Relaxed structures: Pm-3m Cu3Au(100) on P63/mmc MnAs(10-10)

3 cells of Cu3Au(100) on 2 of MnAs(10-10), with [010] along [1-210]; the film is strained by +1.7% and +0.3% in the plane and −1.3% along its normal. The learned potential PET-MAD placed the film on the substrate, for up to three pairs of terminations. DFT then relaxed up to 6 Å on each side of the interface, with the rest of the substrate held and the rest of the film rigid, and the same atoms of each slab alone.

The interface (16 As, 12 Au, 36 Cu and 16 Mn atoms), relaxed in r2SCAN+rVV10:
80
Lattice="3.736 0 0 0 11.3716 0 0 0 40.32" pbc="T T F"
As 0 1.421 7.09
As 0 7.107 7.09
Mn 1.868 0 8.168
Mn 1.868 2.843 8.168
Mn 1.868 5.686 8.168
Mn 1.868 8.529 8.168
As 0 4.264 9.247
As 0 9.95 9.247
As 1.868 1.421 10.325
As 1.868 7.107 10.325
Mn 0 0 11.404
Mn 0 2.843 11.404
Mn 0 5.686 11.404
Mn 0 8.529 11.404
As 1.868 4.264 12.482
As 1.868 9.95 12.482
As 0 1.421 13.561
As 0 7.107 13.561
Mn 1.869 2.879 14.6
Mn 1.869 11.335 14.6
Mn 1.869 5.719 14.678
Mn 1.869 8.495 14.678
As 0.003 4.346 15.707
As 0.003 9.868 15.707
As 1.875 1.421 16.67
As 1.874 7.106 16.931
Mn 0.009 0.059 17.641
Mn 0.009 2.783 17.64
Mn 0.009 5.653 18.112
Mn 0.009 8.56 18.112
As 1.878 3.823 18.87
As 1.878 10.388 18.87
Cu 1.886 1.419 20.215
Cu 0.014 3.247 20.359
Cu 1.89 5.586 20.362
Cu 0.021 7.106 20.358
Cu 1.89 8.626 20.363
Cu 0.014 10.962 20.359
Au 0.021 1.419 22.18
Cu 1.889 3.304 22.18
Au 0.022 5.188 22.181
Au 0.022 9.023 22.181
Cu 1.889 10.906 22.18
Cu 1.891 7.105 22.325
Cu 1.891 1.419 24.024
Cu 0.023 3.306 24.02
Cu 1.891 5.179 24.033
Cu 0.024 7.105 24.047
Cu 1.891 9.031 24.033
Cu 0.023 10.904 24.02
Au 0.024 1.419 25.862
Cu 1.891 3.314 25.862
Au 0.024 5.21 25.862
Cu 1.891 7.105 25.862
Au 0.024 9 25.862
Cu 1.891 10.895 25.862
Cu 1.891 1.419 27.701
Cu 0.024 3.314 27.701
Cu 1.891 5.21 27.701
Cu 0.024 7.105 27.701
Cu 1.891 9 27.701
Cu 0.024 10.895 27.701
Au 0.022 1.419 29.517
Cu 1.891 3.313 29.528
Au 0.022 5.209 29.517
Cu 1.891 7.104 29.528
Au 0.022 9 29.517
Cu 1.891 10.894 29.528
Cu 1.891 1.415 31.357
Cu 0.027 3.312 31.353
Cu 1.891 5.206 31.357
Cu 0.027 7.103 31.353
Cu 1.891 8.996 31.357
Cu 0.027 10.893 31.353
Cu 1.892 3.311 33.049
Cu 1.892 7.102 33.049
Cu 1.892 10.892 33.049
Au 0.021 1.416 33.188
Au 0.021 5.207 33.188
Au 0.021 8.997 33.188

The strained slab of Pm-3m Cu3Au(100) alone (12 Au and 36 Cu atoms), relaxed in r2SCAN+rVV10:
48
Lattice="3.736 0 0 0 11.3716 0 0 0 25.92" pbc="T T F"
Cu 1.905 1.412 6.574
Cu 0.036 3.308 6.583
Cu 1.905 5.202 6.574
Cu 0.036 7.099 6.583
Cu 1.905 8.993 6.574
Cu 0.036 10.889 6.583
Cu 1.905 3.31 8.342
Cu 1.905 7.1 8.342
Cu 1.905 10.891 8.342
Au 0.037 1.415 8.36
Au 0.037 5.205 8.36
Au 0.037 8.996 8.36
Cu 1.907 1.416 10.194
Cu 0.037 3.311 10.194
Cu 1.907 5.207 10.194
Cu 0.037 7.101 10.194
Cu 1.907 8.997 10.194
Cu 0.037 10.892 10.194
Au 0.04 1.416 12.02
Cu 1.908 3.311 12.02
Au 0.04 5.207 12.02
Cu 1.908 7.102 12.02
Au 0.04 8.997 12.02
Cu 1.908 10.893 12.02
Cu 1.908 1.416 13.86
Cu 0.04 3.311 13.86
Cu 1.908 5.207 13.86
Cu 0.04 7.102 13.86
Cu 1.908 8.997 13.86
Cu 0.04 10.893 13.86
Au 0.039 1.416 15.676
Cu 1.908 3.31 15.687
Au 0.039 5.206 15.676
Cu 1.908 7.101 15.687
Au 0.039 8.997 15.676
Cu 1.908 10.891 15.687
Cu 1.908 1.413 17.516
Cu 0.043 3.309 17.512
Cu 1.908 5.203 17.516
Cu 0.043 7.1 17.512
Cu 1.908 8.994 17.516
Cu 0.043 10.89 17.512
Cu 1.909 3.308 19.207
Cu 1.909 7.099 19.207
Cu 1.909 10.889 19.207
Au 0.038 1.413 19.346
Au 0.038 5.204 19.346
Au 0.038 8.995 19.346

The interface (16 As, 12 Au, 36 Cu and 16 Mn atoms), relaxed in r2SCAN+rVV10:
80
Lattice="3.736 0 0 0 11.3716 0 0 0 40.32" pbc="T T F"
As 0 1.421 6.952
As 0 7.107 6.952
Mn 1.868 0 8.031
Mn 1.868 2.843 8.031
Mn 1.868 5.686 8.031
Mn 1.868 8.529 8.031
As 0 4.264 9.11
As 0 9.95 9.11
As 1.868 1.421 10.188
As 1.868 7.107 10.188
Mn 0 0 11.267
Mn 0 2.843 11.267
Mn 0 5.686 11.267
Mn 0 8.529 11.267
As 1.868 4.264 12.345
As 1.868 9.95 12.345
As 0 1.421 13.424
As 0 7.107 13.424
Mn 1.868 0.017 14.515
Mn 1.869 2.826 14.514
Mn 1.869 5.671 14.496
Mn 1.869 8.544 14.497
As 0.001 4.219 15.562
As 0.001 9.997 15.563
As 1.87 7.108 16.649
As 1.87 1.422 16.719
Mn 0.002 5.696 17.622
Mn 0.002 8.52 17.623
Mn 0.003 0.025 17.83
Mn 0.003 2.82 17.829
As 1.871 4.398 18.639
As 1.871 9.819 18.64
Au 0.014 1.426 20.265
Au 0.014 5.305 20.477
Au 0.014 8.921 20.479
Cu 1.883 7.113 20.604
Cu 1.883 3.247 20.68
Cu 1.883 10.978 20.677
Cu 1.883 1.427 22.334
Cu 0.015 3.285 22.332
Cu 1.883 5.184 22.345
Cu 1.883 9.042 22.346
Cu 0.015 10.94 22.332
Cu 0.014 7.112 22.371
Au 0.016 1.427 24.193
Cu 1.884 3.319 24.154
Au 0.016 5.213 24.177
Cu 1.884 7.113 24.179
Au 0.016 9.013 24.177
Cu 1.884 10.908 24.154
Cu 1.884 1.427 26.014
Cu 0.016 3.323 26.014
Cu 1.884 5.218 26.014
Cu 0.016 7.113 26.014
Cu 1.884 9.008 26.014
Cu 0.016 10.904 26.014
Au 0.016 1.427 27.853
Cu 1.884 3.323 27.853
Au 0.016 5.218 27.853
Cu 1.884 7.113 27.853
Au 0.016 9.008 27.853
Cu 1.884 10.904 27.853
Cu 1.883 1.425 29.68
Cu 0.007 3.322 29.68
Cu 1.883 5.216 29.68
Cu 0.007 7.112 29.68
Cu 1.883 9.007 29.68
Cu 0.007 10.903 29.68
Au 0.015 1.427 31.518
Cu 1.883 3.322 31.524
Au 0.015 5.218 31.518
Cu 1.883 7.112 31.524
Au 0.015 9.008 31.518
Cu 1.883 10.903 31.524
Cu 1.882 1.422 33.3
Cu 0.014 3.32 33.29
Cu 1.882 5.213 33.3
Cu 0.014 7.11 33.29
Cu 1.882 9.003 33.3
Cu 0.014 10.901 33.29

The strained slab of Pm-3m Cu3Au(100) alone (12 Au and 36 Cu atoms), relaxed in r2SCAN+rVV10:
48
Lattice="3.736 0 0 0 11.3716 0 0 0 25.92" pbc="T T F"
Au 0.022 1.433 6.555
Au 0.022 5.224 6.555
Au 0.022 9.014 6.556
Cu 1.89 3.329 6.684
Cu 1.89 7.119 6.684
Cu 1.89 10.909 6.685
Cu 1.891 1.434 8.378
Cu 0.022 3.329 8.387
Cu 1.891 5.225 8.379
Cu 0.022 7.119 8.387
Cu 1.891 9.014 8.379
Cu 0.022 10.91 8.387
Au 0.023 1.434 10.224
Cu 1.891 3.329 10.209
Au 0.023 5.224 10.224
Cu 1.891 7.12 10.21
Au 0.023 9.015 10.224
Cu 1.891 10.91 10.209
Cu 1.892 1.434 12.061
Cu 0.024 3.329 12.061
Cu 1.892 5.225 12.061
Cu 0.024 7.12 12.061
Cu 1.892 9.015 12.061
Cu 0.024 10.91 12.061
Au 0.024 1.434 13.9
Cu 1.892 3.329 13.9
Au 0.024 5.225 13.9
Cu 1.892 7.12 13.9
Au 0.024 9.015 13.9
Cu 1.892 10.91 13.9
Cu 1.891 1.432 15.727
Cu 0.015 3.328 15.727
Cu 1.891 5.223 15.727
Cu 0.015 7.119 15.727
Cu 1.891 9.013 15.727
Cu 0.015 10.909 15.727
Au 0.023 1.434 17.565
Cu 1.89 3.329 17.571
Au 0.023 5.224 17.565
Cu 1.89 7.119 17.571
Au 0.023 9.015 17.565
Cu 1.89 10.91 17.571
Cu 1.889 1.429 19.347
Cu 0.021 3.326 19.337
Cu 1.889 5.22 19.347
Cu 0.021 7.117 19.337
Cu 1.889 9.01 19.347
Cu 0.021 10.908 19.337
